Relaxed structures: I-4 Zr3Te(100) on C2/c Ba2ZnO3(001)

1 cell of Zr3Te(100) on 2 of Ba2ZnO3(001), with [001] along [100]; the film is strained by +2.7% and −0.3% in the plane and −0.8% along its normal. The learned potential PET-MAD placed the film on the substrate, for up to three pairs of terminations. DFT then relaxed up to 6 Å on each side of the interface, with the rest of the substrate held and the rest of the film rigid, and the same atoms of each slab alone.

The interface (24 Ba, 36 O, 12 Te, 12 Zn and 36 Zr atoms), relaxed in r2SCAN+rVV10:
120
Lattice="5.8028 0 0 0 11.3282 0 0 0 48" pbc="T T F"
O 0.705 4.355 6.515
O 3.606 10.02 6.515
Ba 3.178 4.28 6.83
Ba 0.277 9.944 6.83
O 2.915 1.947 7.678
O 0.014 7.611 7.678
Zn 3.253 0.021 7.847
Zn 0.351 5.685 7.847
Ba 0.329 2.322 7.889
Ba 3.23 7.986 7.889
O 4.865 4.572 9.007
O 2.006 5.615 8.973
O 1.963 10.236 9.007
O 4.907 11.279 8.973
Zn 3.605 5.649 10.092
Zn 0.703 11.313 10.092
Ba 3.586 2.306 10.277
Ba 0.684 7.97 10.277
O 0.956 1.919 10.489
O 3.857 7.583 10.489
Ba 0.692 4.479 11.199
Ba 3.593 10.143 11.199
O 3.439 4.546 11.734
O 0.537 10.21 11.734
O 3.748 1.118 12.596
O 0.846 6.782 12.596
Ba 0.7 1.177 13.108
Ba 3.602 6.841 13.108
O 0.402 3.725 13.831
O 3.303 9.389 13.831
Ba 3.605 3.339 14.079
Ba 0.704 9.003 14.079
Zn 0.693 5.641 14.211
Zn 3.594 11.305 14.211
O 2.332 1.077 15.298
O 2.332 5.631 15.298
O 5.234 6.741 15.298
O 5.234 11.295 15.298
Zn 3.972 5.641 16.385
Zn 1.07 11.305 16.385
Ba 1.06 3.339 16.518
Ba 3.961 9.003 16.518
O 4.263 3.725 16.766
O 1.361 9.389 16.766
Ba 3.964 1.177 17.488
Ba 1.063 6.841 17.488
O 0.917 1.118 18.001
O 3.818 6.782 18.001
O 1.226 4.546 18.863
O 4.127 10.21 18.863
Ba 3.967 4.484 19.398
Ba 1.067 10.148 19.378
O 3.735 1.917 20.1
O 0.753 7.587 20.112
Ba 1.025 2.33 20.283
Ba 4.011 7.98 20.315
Zn 1.074 5.67 20.523
Zn 3.946 11.315 20.482
O 5.588 4.598 21.591
O 2.735 5.86 21.57
O 2.675 10.21 21.565
O 5.545 11.202 21.601
Zn 1.411 0.079 22.622
O 1.751 1.955 22.709
Zn 4.31 5.665 22.724
Ba 1.489 8.015 22.748
Ba 4.262 2.176 22.76
O 4.873 7.443 23.387
Ba 1.284 4.155 23.846
Ba 4.259 10.073 23.799
O 3.939 4.295 24.083
O 1.167 10.275 24.179
Zr 5.242 7.141 25.611
Zr 3.992 4.437 26.125
Te 2.359 7.178 26.083
Zr 1.127 10.58 26.179
Te 5.702 2.08 26.782
Zr 4.072 9.368 27.206
Zr 0.952 5.001 27.446
Zr 2.77 1.951 27.717
Zr 0.781 8.318 28.396
Zr 4.091 6.3 28.536
Te 2.301 10.724 29.016
Zr 5.214 0.149 29.163
Zr 5.265 3.327 29.593
Te 2.368 4.069 29.808
Zr 4.132 8.625 30.384
Zr 0.796 6.421 30.652
Zr 2.595 1.461 31.03
Zr 0.925 9.882 31.502
Te 5.5 1.314 31.807
Zr 3.977 5.345 31.87
Zr 1.075 3.801 32.619
Te 2.597 7.831 32.675
Zr 3.83 10.589 32.989
Zr 5.497 7.68 33.457
Zr 3.669 2.653 33.872
Zr 1.245 0.549 34.145
Te 5.208 4.997 34.66
Zr 2.309 5.805 34.789
Zr 2.304 9.004 35.323
Te 5.206 9.808 35.465
Zr 1.254 2.936 35.982
Zr 3.664 0.822 36.248
Zr 5.517 7.135 36.612
Zr 3.856 4.208 37.126
Te 2.611 6.965 37.398
Zr 1.056 11.01 37.504
Te 5.5 2.164 38.305
Zr 3.891 9.492 38.275
Zr 0.962 4.931 38.681
Zr 2.623 2.042 39.122
Zr 0.821 8.283 39.445
Zr 4.012 6.175 39.786
Zr 5.082 0.068 40.232
Te 2.175 10.798 40.456
Zr 5.216 3.428 40.842
Zr 3.967 8.585 41.238
Te 2.338 3.941 41.363
Zr 0.764 6.375 41.483

The strained slab of I-4 Zr3Te(100) alone (12 Te and 36 Zr atoms), relaxed in r2SCAN+rVV10:
48
Lattice="5.8028 0 0 0 11.3282 0 0 0 28.8" pbc="T T F"
Zr 5.407 7.131 6.562
Te 2.531 7.127 6.757
Zr 4.048 4.442 7.004
Zr 0.863 10.649 7.218
Te 5.781 2.154 7.635
Zr 4.044 9.427 7.91
Zr 1.018 5.022 8.186
Zr 2.867 2.025 8.576
Zr 0.838 8.306 9.154
Zr 4.06 6.297 9.315
Te 2.327 10.731 9.813
Zr 5.256 0.149 9.916
Zr 5.232 3.363 10.395
Te 2.332 4.105 10.619
Zr 4.136 8.628 11.165
Zr 0.79 6.451 11.45
Zr 2.592 1.484 11.816
Zr 0.922 9.905 12.288
Te 5.497 1.337 12.593
Zr 3.974 5.368 12.656
Zr 1.072 3.824 13.405
Te 2.593 7.854 13.461
Zr 3.827 10.612 13.774
Zr 5.494 7.703 14.243
Zr 3.666 2.676 14.658
Zr 1.242 0.572 14.931
Te 5.205 5.02 15.446
Zr 2.305 5.828 15.575
Zr 2.301 9.027 16.109
Te 5.203 9.831 16.25
Zr 1.25 2.959 16.768
Zr 3.661 0.845 17.034
Zr 5.514 7.158 17.398
Zr 3.853 4.231 17.912
Te 2.608 6.988 18.184
Zr 1.053 11.033 18.29
Te 5.496 2.187 19.091
Zr 3.887 9.515 19.061
Zr 0.958 4.954 19.467
Zr 2.62 2.065 19.908
Zr 0.818 8.306 20.231
Zr 4.009 6.199 20.572
Zr 5.079 0.091 21.018
Te 2.172 10.821 21.242
Zr 5.213 3.451 21.628
Zr 3.964 8.608 22.024
Te 2.335 3.964 22.149
Zr 0.761 6.398 22.269

The interface (24 Ba, 36 O, 12 Te, 12 Zn and 36 Zr atoms), relaxed in r2SCAN+rVV10:
120
Lattice="5.8028 0 0 0 11.3282 0 0 0 50.4" pbc="T T F"
O 0.705 4.355 7.685
O 3.606 10.02 7.685
Ba 3.178 4.28 8
Ba 0.277 9.944 8
O 2.915 1.947 8.848
O 0.014 7.611 8.848
Zn 3.253 0.021 9.018
Zn 0.351 5.685 9.018
Ba 0.329 2.322 9.059
Ba 3.23 7.986 9.059
O 2.006 5.615 10.143
O 4.907 11.279 10.143
O 4.865 4.572 10.177
O 1.963 10.236 10.177
Zn 3.605 5.649 11.262
Zn 0.703 11.313 11.262
Ba 3.586 2.306 11.447
Ba 0.684 7.97 11.447
O 0.956 1.919 11.66
O 3.857 7.583 11.66
Ba 0.692 4.479 12.369
Ba 3.593 10.143 12.369
O 3.439 4.546 12.904
O 0.537 10.21 12.904
O 3.748 1.118 13.766
O 0.846 6.782 13.766
Ba 0.7 1.177 14.278
Ba 3.602 6.841 14.278
O 0.402 3.725 15.001
O 3.303 9.389 15.001
Ba 3.605 3.339 15.249
Ba 0.704 9.003 15.249
Zn 0.693 5.641 15.382
Zn 3.594 11.305 15.382
O 2.332 1.077 16.468
O 2.332 5.631 16.468
O 5.234 6.741 16.468
O 5.234 11.295 16.468
Zn 3.972 5.641 17.555
Zn 1.07 11.305 17.555
Ba 1.06 3.339 17.688
Ba 3.961 9.003 17.688
O 4.263 3.725 17.936
O 1.361 9.389 17.936
Ba 3.964 1.177 18.658
Ba 1.063 6.841 18.658
O 0.917 1.118 19.171
O 3.818 6.782 19.171
O 1.226 4.546 20.033
O 4.127 10.21 20.033
Ba 3.893 4.433 20.547
Ba 1.153 10.189 20.557
O 0.827 7.635 21.155
O 3.651 1.89 21.385
Ba 4.064 7.967 21.403
Ba 0.985 2.336 21.588
Zn 0.975 5.702 21.608
Zn 4.034 11.315 21.709
O 5.552 4.515 22.644
O 2.608 5.814 22.658
O 2.764 10.316 22.833
O 5.67 11.28 22.841
Zn 4.215 5.626 23.685
Ba 1.577 8.039 23.767
O 4.979 7.38 23.853
Zn 1.451 0.029 23.977
Ba 4.191 2.039 24.212
O 1.449 1.949 24.643
Ba 1.097 4.865 24.938
Ba 4.45 9.489 24.995
O 3.864 4.364 25.107
O 1.702 10.07 25.427
Zr 1.175 1.998 26.74
Zr 3.744 4.449 27.113
Zr 1.977 10.405 27.387
Te 4.969 0.1 27.534
Te 5.427 6.665 27.967
Zr 2.513 7.307 28.202
Zr 3.408 2.096 28.824
Zr 1.003 4.184 28.992
Zr 5.064 9.184 29.359
Zr 0.872 0.831 29.924
Zr 3.719 5.404 30.224
Te 2.133 9.379 30.169
Zr 0.771 6.873 30.964
Te 4.994 2.89 31.077
Zr 3.818 0.075 31.396
Zr 2.094 3.07 31.837
Zr 3.989 8.053 32.237
Zr 0.611 10.157 32.51
Te 2.45 5.71 33.025
Zr 5.35 4.902 33.154
Zr 5.354 1.702 33.688
Te 2.452 0.898 33.83
Zr 0.602 7.771 34.347
Zr 3.994 9.885 34.614
Zr 2.162 3.582 35.031
Zr 3.832 6.488 35.503
Te 5.059 3.728 35.808
Zr 0.78 11.026 35.871
Zr 3.682 1.241 36.62
Te 2.16 8.54 36.676
Zr 0.927 5.782 36.989
Zr 5.062 8.691 37.458
Zr 1.097 2.357 37.829
Zr 3.507 4.5 38.105
Te 5.351 0.004 38.62
Zr 2.447 10.577 38.855
Te 5.296 6.575 39.45
Zr 2.372 7.386 39.381
Zr 3.637 2.15 39.975
Zr 1.026 4.194 40.127
Zr 4.857 9.239 40.62
Zr 0.823 0.885 41.079
Zr 3.6 5.315 41.375
Te 1.921 9.393 41.649
Zr 0.902 6.513 42.044
Zr 3.64 0.425 42.353
Te 5.19 3.046 42.526
Zr 2.317 2.948 42.746

The strained slab of I-4 Zr3Te(100) alone (12 Te and 36 Zr atoms), relaxed in r2SCAN+rVV10:
48
Lattice="5.8028 0 0 0 11.3282 0 0 0 28.8" pbc="T T F"
Zr 1.039 2.275 6.528
Te 5.415 11.116 6.662
Zr 3.787 4.405 6.807
Zr 2.566 10.624 7.174
Te 5.444 6.719 7.512
Zr 2.527 7.338 7.789
Zr 3.616 1.943 8.2
Zr 0.957 4.188 8.581
Zr 4.99 9.251 8.91
Zr 0.852 0.824 9.339
Zr 3.767 5.411 9.719
Te 2.103 9.407 9.718
Zr 0.783 6.904 10.486
Te 4.993 2.869 10.598
Zr 3.808 0.091 10.897
Zr 2.091 3.062 11.364
Zr 3.989 8.064 11.761
Zr 0.61 10.168 12.034
Te 2.45 5.721 12.549
Zr 5.349 4.913 12.677
Zr 5.354 1.713 13.211
Te 2.452 0.909 13.353
Zr 0.602 7.781 13.87
Zr 3.994 9.896 14.137
Zr 2.161 3.592 14.554
Zr 3.832 6.499 15.026
Te 5.059 3.739 15.332
Zr 0.779 11.037 15.394
Zr 3.682 1.252 16.143
Te 2.16 8.55 16.2
Zr 0.927 5.793 16.513
Zr 5.062 8.702 16.981
Zr 1.097 2.368 17.352
Zr 3.507 4.511 17.629
Te 5.351 0.015 18.143
Zr 2.447 10.588 18.378
Zr 2.372 7.397 18.904
Te 5.296 6.585 18.973
Zr 3.637 2.161 19.498
Zr 1.025 4.205 19.65
Zr 4.857 9.25 20.143
Zr 0.823 0.896 20.602
Zr 3.6 5.325 20.898
Te 1.92 9.404 21.172
Zr 0.901 6.524 21.567
Zr 3.639 0.435 21.876
Te 5.19 3.057 22.05
Zr 2.317 2.959 22.27

The interface (24 Ba, 36 O, 12 Te, 12 Zn and 36 Zr atoms), relaxed in r2SCAN+rVV10:
120
Lattice="5.8028 0 0 0 11.3282 0 0 0 50.4" pbc="T T F"
O 0.705 4.355 7.382
O 3.606 10.02 7.382
Ba 3.178 4.28 7.697
Ba 0.277 9.944 7.697
O 2.915 1.947 8.546
O 0.014 7.611 8.546
Zn 3.253 0.021 8.715
Zn 0.351 5.685 8.715
Ba 0.329 2.322 8.757
Ba 3.23 7.986 8.757
O 2.006 5.615 9.841
O 4.907 11.279 9.841
O 4.865 4.572 9.874
O 1.963 10.236 9.874
Zn 3.605 5.649 10.96
Zn 0.703 11.313 10.96
Ba 3.586 2.306 11.145
Ba 0.684 7.97 11.145
O 0.956 1.919 11.357
O 3.857 7.583 11.357
Ba 0.692 4.479 12.066
Ba 3.593 10.143 12.066
O 3.439 4.546 12.601
O 0.537 10.21 12.601
O 3.748 1.118 13.463
O 0.846 6.782 13.463
Ba 0.7 1.177 13.976
Ba 3.602 6.841 13.976
O 0.402 3.725 14.698
O 3.303 9.389 14.698
Ba 3.605 3.339 14.946
Ba 0.704 9.003 14.946
Zn 0.693 5.641 15.079
Zn 3.594 11.305 15.079
O 2.332 1.077 16.166
O 2.332 5.631 16.166
O 5.234 6.741 16.166
O 5.234 11.295 16.166
Zn 3.972 5.641 17.253
Zn 1.07 11.305 17.253
Ba 1.06 3.339 17.385
Ba 3.961 9.003 17.385
O 4.263 3.725 17.633
O 1.361 9.389 17.633
Ba 3.964 1.177 18.356
Ba 1.063 6.841 18.356
O 0.917 1.118 18.868
O 3.818 6.782 18.868
O 1.226 4.546 19.73
O 4.127 10.21 19.73
Ba 3.998 4.503 20.282
Ba 1.042 10.144 20.256
O 0.853 7.556 20.916
O 3.76 1.954 20.964
Ba 3.931 8.011 21.088
Ba 1.137 2.327 21.177
Zn 3.961 0.023 21.362
Zn 1.048 5.642 21.389
O 2.699 5.508 22.403
O 2.651 10.299 22.402
O 5.53 0.155 22.563
O 5.545 4.674 22.713
O 4.729 7.814 23.435
Zn 1.454 0.106 23.557
Ba 4.381 2.269 23.626
Zn 4.245 5.951 23.575
Ba 1.478 7.875 23.554
O 1.9 1.979 23.686
Ba 4.317 9.952 24.582
Ba 1.455 4.264 24.717
O 1.273 10.1 24.977
O 3.12 6.093 25.225
Te 0.181 7.03 26.631
Zr 1.343 9.9 26.962
Zr 3.107 6.723 27.111
Zr 0.953 1.653 27.928
Zr 4.387 10.845 28.237
Te 2.744 4.012 28.269
Zr 5.631 4.799 28.584
Zr 5.516 8.019 29.324
Te 2.624 8.711 29.36
Zr 4.437 2.033 29.822
Zr 1.106 11.151 30.119
Zr 3.006 6.034 30.478
Zr 1.33 3.16 30.874
Te 0.102 5.918 31.271
Zr 4.303 9.982 31.395
Zr 1.446 8.403 32.135
Te 2.981 1.141 32.164
Zr 4.215 3.898 32.478
Zr 0.079 0.989 32.946
Zr 4.054 7.291 33.361
Zr 1.63 5.187 33.634
Te 5.593 9.635 34.149
Zr 2.693 10.443 34.278
Zr 2.689 2.314 34.812
Te 5.591 3.118 34.954
Zr 1.638 7.574 35.471
Zr 4.049 5.46 35.737
Zr 0.079 0.435 36.155
Zr 4.211 8.856 36.627
Te 2.983 0.288 36.932
Zr 1.461 4.318 36.995
Zr 4.361 2.775 37.744
Te 0.08 6.805 37.8
Zr 1.34 9.562 38.085
Zr 2.977 6.646 38.614
Zr 1.162 1.677 38.992
Zr 4.542 10.844 39.244
Te 2.736 4.008 39.8
Zr 5.658 4.726 39.919
Zr 5.65 7.984 40.525
Te 2.745 8.791 40.561
Zr 4.459 1.866 40.993
Zr 1.178 11.152 41.29
Zr 2.954 6.179 41.734
Zr 1.226 2.988 42.05
Zr 4.399 10.275 42.417
Te 0.082 5.847 42.713
Zr 1.304 8.618 43.054

The strained slab of I-4 Zr3Te(100) alone (12 Te and 36 Zr atoms), relaxed in r2SCAN+rVV10:
48
Lattice="5.8028 0 0 0 11.3282 0 0 0 30.24" pbc="T T F"
Te 0.159 6.941 6.803
Zr 1.148 9.744 7.514
Zr 3.053 6.878 7.733
Zr 1.03 1.554 8.295
Te 2.759 3.981 8.525
Zr 4.36 10.805 8.535
Zr 5.672 4.827 8.922
Zr 5.516 7.997 9.574
Te 2.601 8.755 9.802
Zr 4.445 2.009 10.154
Zr 1.083 11.122 10.53
Zr 2.939 6.005 10.748
Zr 1.318 3.173 11.201
Te 0.06 5.935 11.617
Zr 4.304 9.993 11.77
Te 2.965 1.153 12.512
Zr 1.421 8.396 12.501
Zr 4.198 3.911 12.825
Zr 0.063 1.002 13.294
Zr 4.037 7.304 13.709
Zr 1.613 5.2 13.982
Te 5.576 9.647 14.497
Zr 2.677 10.455 14.626
Zr 2.672 2.326 15.16
Te 5.574 3.131 15.302
Zr 1.621 7.587 15.819
Zr 4.032 5.472 16.085
Zr 0.062 0.447 16.503
Zr 4.194 8.869 16.975
Te 2.967 0.3 17.28
Zr 1.444 4.331 17.343
Zr 4.344 2.788 18.091
Te 0.063 6.817 18.148
Zr 1.323 9.575 18.432
Zr 2.96 6.659 18.962
Zr 1.145 1.69 19.34
Zr 4.525 10.857 19.592
Te 2.719 4.021 20.148
Zr 5.641 4.738 20.267
Zr 5.633 7.997 20.873
Te 2.728 8.804 20.909
Zr 4.442 1.878 21.341
Zr 1.162 11.165 21.638
Zr 2.937 6.192 22.082
Zr 1.209 3.001 22.397
Zr 4.382 10.287 22.765
Te 0.066 5.86 23.061
Zr 1.287 8.63 23.402
